Relaxed structures from a DFT study of one Mo atom on free-standing monolayer h-BN with a 21.8° tilt boundary of pentagons and heptagons, with B-B bonds

They can include metastable forms and reference structures, such as a clean host or a free molecule. Learned potentials proposed many of the starting structures, and made any amorphous part.

A slab (B48MoN48, net moment 2 μB), relaxed in r2SCAN+rVV10:
97
Lattice="13.252 0 0 0 19.331 0 0 0 14" pbc="T T F"
N 3.371 9.656 4.766
N 9.997 9.656 4.76
B 4.234 8.547 4.876
B 10.86 8.547 4.87
N 5.607 8.939 4.931
N 12.233 8.939 4.925
N 12.233 10.368 4.948
B 4.234 10.76 4.912
B 10.86 10.76 4.906
B 1.976 9.653 5.021
B 8.603 9.653 5.02
N 5.607 10.367 4.954
N 3.742 7.254 5.085
N 10.368 7.254 5.08
B 6.624 7.967 5.146
B 13.251 7.966 5.141
B 2.317 7.126 5.234
B 8.943 7.127 5.233
N 1.408 8.288 5.155
N 8.034 8.289 5.156
N 1.408 11.013 5.194
N 8.034 11.012 5.194
B 6.624 11.334 5.193
B 13.251 11.335 5.188
N 3.742 12.046 5.159
N 10.368 12.046 5.153
B 11.343 6.242 5.347
N 6.129 6.589 5.326
N 12.756 6.587 5.318
B 2.316 12.173 5.301
B 8.943 12.171 5.301
B 4.717 6.242 5.355
N 6.13 12.708 5.403
N 12.756 12.709 5.395
B 4.717 13.055 5.439
B 11.344 13.054 5.432
N 1.847 5.788 5.504
N 8.473 5.791 5.507
B 0.435 5.511 5.558
B 7.061 5.514 5.567
N 1.847 13.507 5.59
N 8.473 13.504 5.594
B 0.435 13.784 5.643
B 2.8 4.72 5.743
B 9.427 4.724 5.742
N 4.236 4.924 5.673
N 10.862 4.926 5.666
B 7.061 13.781 5.653
N 13.219 4.169 5.844
N 4.236 14.37 5.766
N 10.862 14.368 5.759
B 2.8 14.574 5.834
B 9.427 14.57 5.834
B 5.187 3.862 5.923
B 11.813 3.862 5.912
N 6.592 4.173 5.86
N 6.593 15.121 5.947
N 13.219 15.126 5.931
B 5.187 15.434 6.007
B 11.813 15.433 5.996
B 0.9 3.116 6.145
N 2.322 3.413 6.103
N 8.948 3.418 6.103
N 4.724 2.526 6.237
N 11.348 2.528 6.228
B 7.527 3.122 6.156
N 2.322 15.883 6.188
N 8.948 15.878 6.19
B 0.9 16.181 6.222
B 7.527 16.175 6.234
N 4.724 16.773 6.304
N 11.347 16.771 6.295
B 5.635 1.389 6.444
B 12.257 1.394 6.437
B 3.297 2.396 6.412
B 9.921 2.4 6.405
N 0.414 1.773 6.47
N 7.045 1.775 6.473
B 3.297 16.907 6.478
B 9.921 16.902 6.472
N 0.414 17.53 6.521
N 7.045 17.528 6.524
B 5.636 17.914 6.483
B 12.258 17.91 6.476
N 5.089 19.319 6.606
N 11.71 19.319 6.607
B 8.04 0.82 6.819
B 8.04 18.492 6.845
B 3.65 19.322 6.848
B 10.268 19.322 6.839
B 1.408 0.825 6.879
N 2.819 1.166 6.895
N 9.439 1.168 6.875
N 2.82 18.147 6.933
N 9.439 18.145 6.913
B 1.409 18.488 6.905
Mo 0.764 0.024 9.24

A slab (B48MoN48, net moment 2 μB), relaxed in r2SCAN+rVV10:
97
Lattice="13.252 0 0 0 19.331 0 0 0 14" pbc="T T F"
N 3.388 9.632 4.764
N 10.014 9.632 4.759
B 4.251 8.526 4.895
B 10.877 8.526 4.889
N 5.624 8.918 4.943
N 12.25 8.918 4.936
N 5.624 10.347 4.94
N 12.25 10.347 4.934
B 4.251 10.739 4.891
B 10.877 10.739 4.884
B 1.993 9.633 5.02
B 8.619 9.633 5.019
N 3.759 7.237 5.125
N 10.385 7.237 5.119
N 3.759 12.029 5.116
N 10.385 12.029 5.111
B 0.015 7.949 5.166
B 6.641 7.949 5.171
N 1.425 8.27 5.176
N 8.051 8.271 5.176
N 1.425 10.996 5.171
N 8.051 10.995 5.172
B 0.015 11.317 5.16
B 6.641 11.316 5.165
B 2.333 7.109 5.27
B 8.96 7.111 5.269
B 2.333 12.157 5.262
B 8.96 12.155 5.261
B 4.734 6.227 5.401
B 11.361 6.227 5.393
N 6.146 6.573 5.368
N 12.773 6.572 5.36
N 6.146 12.693 5.358
N 12.773 12.694 5.35
B 4.734 13.04 5.39
B 11.361 13.039 5.382
N 1.864 13.493 5.54
N 8.49 13.49 5.543
B 0.452 5.497 5.604
B 7.078 5.5 5.614
N 1.864 5.773 5.551
N 8.49 5.776 5.554
B 0.452 13.77 5.593
B 7.078 13.767 5.604
N 4.253 4.91 5.724
N 10.879 4.912 5.717
N 4.253 14.356 5.712
N 10.879 14.355 5.705
B 2.817 4.706 5.793
B 9.444 4.71 5.792
B 2.817 14.56 5.782
B 9.444 14.557 5.78
N 6.609 4.159 5.908
N 13.236 4.154 5.891
N 6.609 15.108 5.897
N 13.236 15.112 5.88
B 11.83 15.419 5.947
B 5.204 3.847 5.969
B 11.83 3.848 5.958
B 5.204 15.419 5.959
N 2.339 3.398 6.149
N 2.339 15.868 6.139
N 8.965 15.863 6.139
B 0.917 3.1 6.187
B 7.544 3.107 6.199
N 8.965 3.404 6.151
B 0.917 16.166 6.177
B 7.544 16.16 6.189
N 4.741 2.51 6.274
N 11.364 2.512 6.264
N 4.741 16.756 6.266
N 11.364 16.755 6.255
B 3.314 2.377 6.448
B 9.938 2.382 6.442
B 3.314 16.888 6.44
B 9.938 16.884 6.433
B 5.652 1.371 6.466
B 12.274 1.375 6.458
N 0.431 1.754 6.497
N 7.062 1.756 6.502
N 0.431 17.511 6.491
N 7.062 17.509 6.495
B 5.652 17.895 6.461
B 12.274 17.891 6.453
N 5.106 19.298 6.606
N 11.727 19.298 6.606
B 8.057 0.797 6.833
B 8.057 18.468 6.83
B 3.667 19.298 6.848
B 10.285 19.298 6.839
B 1.425 0.801 6.894
N 2.837 1.142 6.916
N 9.456 1.144 6.896
N 2.837 18.122 6.912
N 9.456 18.121 6.891
B 1.425 18.464 6.89
Mo 0.784 19.294 9.241

A slab (B48MoN48, net moment 4 μB), relaxed in r2SCAN+rVV10:
97
Lattice="13.252 0 0 0 19.331 0 0 0 14" pbc="T T F"
N 3.395 9.665 4.763
N 10.02 9.665 4.758
B 4.257 8.558 4.894
B 10.883 8.559 4.89
N 5.63 8.951 4.942
N 12.257 8.951 4.937
N 5.63 10.38 4.94
N 12.257 10.38 4.933
B 4.257 10.772 4.892
B 10.884 10.772 4.883
B 2 9.665 5.02
B 8.626 9.666 5.019
N 3.766 7.269 5.124
N 10.392 7.27 5.123
N 3.765 12.062 5.12
N 10.392 12.062 5.11
B 0.022 7.982 5.167
B 6.647 7.982 5.172
N 1.432 8.303 5.176
N 8.057 8.304 5.179
N 1.431 11.028 5.173
N 8.058 11.027 5.172
B 0.022 11.35 5.161
B 6.647 11.349 5.167
B 2.34 7.142 5.271
B 8.966 7.144 5.273
B 2.34 12.189 5.266
B 8.966 12.188 5.262
B 4.74 6.259 5.402
B 11.367 6.261 5.398
N 6.153 6.606 5.37
N 12.78 6.605 5.363
N 6.153 12.725 5.363
N 12.78 12.727 5.352
B 4.74 13.072 5.396
B 11.367 13.072 5.384
N 1.871 13.525 5.546
N 8.496 13.522 5.547
B 0.459 5.53 5.608
B 7.084 5.533 5.619
N 1.871 5.806 5.554
N 8.496 5.81 5.56
B 0.459 13.802 5.598
B 7.084 13.799 5.609
N 4.259 4.944 5.728
N 10.886 4.945 5.722
N 4.259 14.388 5.72
N 10.886 14.387 5.709
B 2.824 4.739 5.797
B 9.45 4.744 5.798
B 2.824 14.592 5.789
B 9.45 14.588 5.785
N 6.616 4.193 5.913
N 13.242 4.188 5.896
N 6.616 15.139 5.904
N 13.242 15.144 5.886
B 5.21 3.881 5.974
B 11.836 3.881 5.962
B 5.21 15.451 5.966
B 11.836 15.451 5.952
N 2.345 15.9 6.146
N 8.971 15.895 6.145
B 0.923 3.134 6.191
B 7.55 3.14 6.204
N 2.345 3.432 6.154
N 8.971 3.437 6.156
B 0.923 16.198 6.183
B 7.55 16.192 6.195
N 4.747 2.543 6.279
N 11.371 2.545 6.268
N 4.747 16.788 6.273
N 11.371 16.787 6.26
B 9.945 2.415 6.445
B 3.32 16.92 6.446
B 9.945 16.916 6.437
B 5.659 1.404 6.47
B 12.281 1.408 6.461
N 0.437 1.788 6.501
N 7.068 1.789 6.506
B 3.32 2.41 6.452
N 0.437 17.543 6.495
N 7.068 17.541 6.5
B 5.659 17.927 6.466
B 12.281 17.923 6.456
N 5.112 0 6.61
N 11.733 0 6.609
B 10.292 -0.001 6.841
B 8.063 0.829 6.836
B 8.063 18.501 6.833
B 3.673 0 6.851
B 1.432 0.833 6.896
N 2.843 1.175 6.919
N 9.462 1.176 6.898
N 2.843 18.155 6.915
N 9.462 18.153 6.893
B 1.432 18.496 6.893
Mo 0.784 19.321 9.242

A slab (B48MoN48, net moment 2 μB), relaxed in r2SCAN+rVV10:
97
Lattice="13.252 0 0 0 19.331 0 0 0 14" pbc="T T F"
Mo 1.305 19.307 5.681
N 3.384 9.64 6.173
N 10.009 9.64 6.17
B 4.247 8.533 6.306
B 10.873 8.533 6.304
B 4.247 10.746 6.307
B 10.873 10.746 6.304
N 5.62 8.925 6.354
N 12.246 8.925 6.353
B 1.99 9.64 6.442
B 8.616 9.64 6.439
N 5.62 10.354 6.355
N 12.246 10.354 6.353
N 3.755 7.246 6.548
N 10.381 7.246 6.545
N 3.755 12.033 6.548
N 10.381 12.033 6.546
B 0.011 7.96 6.595
B 6.637 7.959 6.593
N 1.421 8.28 6.604
N 8.047 8.28 6.6
N 1.421 10.999 6.604
N 8.047 10.999 6.601
B 0.011 11.319 6.595
B 6.637 11.321 6.593
B 2.33 7.122 6.704
B 8.955 7.121 6.699
B 2.33 12.157 6.704
B 8.955 12.158 6.7
B 4.73 6.239 6.835
B 11.356 6.24 6.835
N 6.143 6.585 6.799
N 12.768 6.587 6.803
N 6.142 12.695 6.799
N 12.768 12.692 6.803
B 4.73 13.04 6.835
B 11.356 13.039 6.836
N 1.86 5.791 7.003
N 8.486 5.789 6.995
N 1.86 13.488 7.004
N 8.486 13.49 6.995
B 0.448 5.518 7.063
B 7.074 5.513 7.053
B 0.448 13.761 7.064
B 7.074 13.766 7.054
B 2.814 4.727 7.248
B 9.438 4.725 7.241
N 4.249 4.927 7.173
N 10.874 4.928 7.172
N 4.249 14.352 7.174
N 10.874 14.351 7.173
B 2.814 14.552 7.249
B 9.438 14.554 7.242
B 5.201 3.865 7.42
B 11.824 3.868 7.425
N 6.606 4.174 7.354
N 13.229 4.182 7.37
N 6.606 15.105 7.354
N 13.229 15.097 7.371
B 5.201 15.414 7.421
B 11.824 15.411 7.426
B 7.539 3.12 7.643
N 2.334 3.422 7.611
N 8.959 3.418 7.6
N 2.334 15.857 7.612
N 8.959 15.861 7.601
B 7.539 16.159 7.643
N 4.739 2.528 7.728
N 11.359 2.529 7.727
B 0.911 3.131 7.658
B 0.911 16.148 7.659
N 4.739 16.752 7.728
N 11.359 16.75 7.728
B 5.648 1.383 7.906
B 12.266 1.388 7.909
N 0.422 1.78 7.941
N 7.057 1.768 7.938
B 3.312 2.398 7.89
B 9.932 2.395 7.887
B 3.312 16.881 7.89
B 9.932 16.884 7.887
N 0.422 17.5 7.942
N 7.057 17.511 7.938
B 5.648 17.896 7.906
B 12.266 17.891 7.909
N 5.104 19.305 8.039
N 11.723 19.305 8.039
B 1.43 0.799 8.198
B 1.43 18.48 8.198
B 8.051 0.804 8.257
N 2.831 1.148 8.308
N 9.45 1.15 8.319
N 2.831 18.131 8.309
N 9.449 18.129 8.319
B 8.051 18.475 8.257
B 3.665 19.305 8.259
B 10.28 19.305 8.262

A slab (B48MoN48, net moment 4 μB), relaxed in r2SCAN+rVV10:
97
Lattice="13.252 0 0 0 19.331 0 0 0 14" pbc="T T F"
Mo 1.319 0.007 5.682
N 3.389 9.665 6.171
N 10.014 9.665 6.167
B 4.252 8.559 6.305
B 10.878 8.559 6.3
N 12.251 8.951 6.348
N 12.251 10.38 6.348
B 4.252 10.772 6.304
B 10.878 10.772 6.3
N 5.625 8.951 6.354
B 1.995 9.665 6.438
B 8.621 9.665 6.436
N 5.625 10.38 6.353
N 3.76 7.271 6.546
N 10.386 7.272 6.542
N 3.76 12.059 6.544
N 10.386 12.059 6.541
B 0.016 7.986 6.591
B 6.642 7.984 6.591
N 1.426 8.306 6.6
N 8.052 8.306 6.598
N 1.426 11.025 6.598
N 8.052 11.025 6.597
B 0.016 11.345 6.589
B 6.642 11.347 6.59
B 2.335 7.147 6.701
B 8.961 7.146 6.697
B 2.335 12.184 6.699
B 8.961 12.184 6.696
B 4.735 6.265 6.832
B 11.361 6.266 6.832
N 6.148 6.61 6.797
N 12.773 6.612 6.8
N 6.148 12.721 6.795
N 12.773 12.719 6.797
B 4.735 13.066 6.83
B 11.361 13.065 6.831
N 1.865 5.817 7.001
N 8.491 5.815 6.992
N 1.865 13.515 6.997
N 8.491 13.516 6.991
B 7.079 13.792 7.05
B 0.453 5.544 7.061
B 7.079 5.539 7.051
B 0.453 13.788 7.058
B 2.819 4.752 7.246
B 9.444 4.75 7.239
N 4.255 4.952 7.171
N 10.879 4.954 7.17
N 4.255 14.379 7.168
N 10.879 14.377 7.168
B 2.819 14.579 7.242
B 9.444 14.58 7.237
N 6.611 15.131 7.35
B 5.206 3.89 7.418
B 11.829 3.893 7.424
N 6.611 4.2 7.352
N 13.235 4.207 7.37
N 13.234 15.124 7.366
B 5.206 15.441 7.416
B 11.829 15.438 7.421
B 7.544 3.146 7.641
N 2.34 3.447 7.611
N 8.965 3.444 7.598
N 2.34 15.884 7.606
N 8.965 15.887 7.596
B 7.544 16.185 7.639
N 4.744 2.554 7.728
N 11.364 2.555 7.726
B 0.917 3.157 7.659
B 0.916 16.174 7.655
N 4.744 16.778 7.725
N 11.364 16.776 7.723
B 5.654 1.409 7.906
B 12.271 1.413 7.908
N 0.427 1.805 7.942
N 7.062 1.794 7.937
B 3.317 2.424 7.891
B 9.937 2.421 7.886
B 3.317 16.907 7.888
B 9.937 16.91 7.884
N 0.427 17.526 7.939
N 7.062 17.537 7.936
B 5.654 17.922 7.904
B 12.271 17.918 7.907
N 5.109 0 8.04
N 11.728 0 8.038
B 1.436 0.825 8.199
B 1.436 18.506 8.197
B 3.67 0 8.261
B 10.285 0 8.262
B 8.056 0.83 8.256
N 2.836 1.175 8.313
N 9.455 1.176 8.318
N 2.836 18.156 8.31
N 9.455 18.155 8.317
B 8.056 18.501 8.256

A slab (B48MoN48), relaxed in r2SCAN+rVV10:
97
Lattice="13.252 0 0 0 19.331 0 0 0 14" pbc="T T F"
N 10.026 9.646 4.898
N 3.41 9.654 4.938
B 10.888 10.759 4.999
B 4.278 8.548 5.077
B 10.894 8.549 5.084
N 5.65 8.942 5.134
N 12.269 8.944 5.115
N 5.64 10.371 5.135
N 12.265 10.373 5.061
B 4.267 10.763 5.08
B 2.017 9.657 5.21
B 8.639 9.654 5.205
N 10.391 12.047 5.231
N 3.794 7.261 5.328
N 8.063 11.015 5.343
B 0.027 11.335 5.339
N 3.768 12.049 5.325
N 10.407 7.277 5.407
B 0.039 7.993 5.403
B 6.669 7.981 5.414
N 1.452 8.303 5.388
N 8.077 8.301 5.435
N 1.438 11.013 5.374
B 6.653 11.341 5.354
B 8.966 12.177 5.411
B 2.368 7.148 5.503
B 2.344 12.172 5.49
B 4.774 6.263 5.649
N 6.185 6.607 5.641
B 8.986 7.147 5.59
N 6.15 12.716 5.554
N 12.781 12.703 5.56
B 11.364 13.038 5.566
B 4.737 13.06 5.607
N 12.799 6.639 5.694
N 8.488 13.507 5.712
B 11.385 6.301 5.767
N 1.872 13.496 5.819
B 7.077 13.792 5.788
N 1.904 5.832 5.855
B 0.459 13.762 5.885
N 10.874 14.331 5.941
N 4.303 4.955 6.003
B 7.113 5.546 5.97
B 0.489 5.59 6
N 8.523 5.829 5.967
N 4.252 14.371 5.959
B 9.439 14.561 5.986
B 2.87 4.773 6.102
B 2.82 14.564 6.076
N 6.6 15.134 6.085
N 10.905 5.027 6.226
B 5.195 15.443 6.19
B 5.246 3.889 6.287
N 6.653 4.204 6.279
B 9.475 4.783 6.309
N 13.239 15.077 6.265
B 11.823 15.353 6.294
N 0.025 4.301 6.449
N 8.95 15.864 6.352
B 7.534 16.186 6.371
N 2.402 3.485 6.512
N 2.341 15.859 6.49
N 4.726 16.779 6.522
N 4.778 2.548 6.586
B 7.585 3.163 6.644
B 11.863 4.03 6.611
B 0.921 16.127 6.608
B 0.992 3.26 6.695
N 9.005 3.477 6.731
N 11.34 16.64 6.687
B 3.302 16.908 6.738
B 9.916 16.855 6.734
N 7.053 17.543 6.665
B 5.645 17.921 6.686
B 5.688 1.403 6.775
B 3.35 2.426 6.773
N 7.102 1.797 6.881
N 5.111 19.326 6.863
N 0.429 17.444 7.034
B 8.048 18.496 7.027
N 0.516 1.976 7.148
B 12.236 17.701 7.089
N 9.42 18.112 7.132
B 3.67 19.329 7.107
B 8.104 0.825 7.184
N 2.857 1.179 7.216
B 9.981 2.479 7.155
N 11.399 2.787 7.177
N 2.82 18.161 7.182
B 1.442 0.887 7.325
B 1.404 18.485 7.265
N 9.509 1.155 7.422
B 10.284 19.231 7.411
N 11.691 18.969 7.541
B 12.416 1.891 7.656
Mo 12.755 0.349 9.102

A slab (B48MoN48), relaxed in r2SCAN+rVV10:
97
Lattice="13.252 0 0 0 19.331 0 0 0 14" pbc="T T F"
Mo 1.348 19.326 5.678
N 3.41 9.677 6.166
N 10.037 9.677 6.162
B 4.274 8.569 6.292
B 10.9 8.569 6.289
N 5.647 8.961 6.342
N 12.273 8.961 6.341
B 4.274 10.782 6.306
B 10.9 10.782 6.304
B 2.017 9.675 6.435
B 8.643 9.675 6.43
N 5.647 10.39 6.351
N 12.273 10.39 6.35
N 3.782 7.28 6.526
N 10.408 7.28 6.523
B 0.038 7.995 6.579
B 6.664 7.993 6.576
N 1.448 8.315 6.59
N 8.074 8.315 6.584
N 1.448 11.034 6.605
N 8.074 11.034 6.6
B 0.038 11.354 6.598
B 6.664 11.355 6.594
N 3.782 12.068 6.555
N 10.408 12.068 6.553
B 2.357 7.156 6.684
B 8.982 7.155 6.677
B 2.357 12.192 6.711
B 8.982 12.193 6.706
B 4.757 6.273 6.811
B 11.383 6.274 6.812
N 6.169 6.618 6.776
N 12.795 6.621 6.781
N 6.17 12.729 6.807
N 12.795 12.726 6.812
B 4.757 13.074 6.845
B 11.383 13.072 6.846
B 7.101 5.546 7.029
B 0.475 5.552 7.042
N 1.887 5.825 6.981
N 8.513 5.822 6.97
N 1.887 13.521 7.016
N 8.513 13.524 7.006
N 4.276 4.96 7.149
N 10.901 4.961 7.148
B 0.475 13.794 7.076
B 7.101 13.8 7.064
B 2.841 4.76 7.226
B 9.465 4.758 7.217
N 4.276 14.385 7.187
N 10.901 14.384 7.187
N 0.004 4.215 7.349
N 6.633 4.208 7.33
B 2.841 14.585 7.262
B 9.465 14.587 7.255
B 5.228 3.898 7.398
B 11.851 3.901 7.404
N 0.004 15.131 7.384
N 6.633 15.138 7.366
B 5.228 15.448 7.432
B 11.851 15.445 7.439
B 0.939 3.166 7.641
B 7.566 3.154 7.622
N 2.361 3.456 7.592
N 8.986 3.452 7.577
N 2.361 15.891 7.625
N 8.986 15.894 7.613
N 4.766 2.562 7.711
N 11.386 2.564 7.711
B 0.939 16.182 7.671
B 7.566 16.193 7.653
N 4.766 16.786 7.737
N 11.386 16.784 7.738
B 5.675 1.418 7.894
B 12.293 1.423 7.899
N 0.449 1.815 7.931
N 7.084 1.803 7.923
B 3.339 2.433 7.874
B 9.959 2.43 7.869
B 3.339 16.916 7.899
B 9.959 16.918 7.896
N 7.084 17.546 7.943
B 5.675 17.931 7.909
B 12.293 17.926 7.914
N 5.131 0.01 8.036
N 11.75 0.01 8.037
N 0.449 17.534 7.95
B 1.457 0.836 8.192
B 8.078 0.841 8.247
B 1.457 18.517 8.201
B 3.692 0.011 8.257
B 10.307 0.011 8.259
N 2.858 1.185 8.3
N 9.476 1.187 8.306
N 2.858 18.168 8.313
N 9.476 18.166 8.322
B 8.078 18.512 8.257
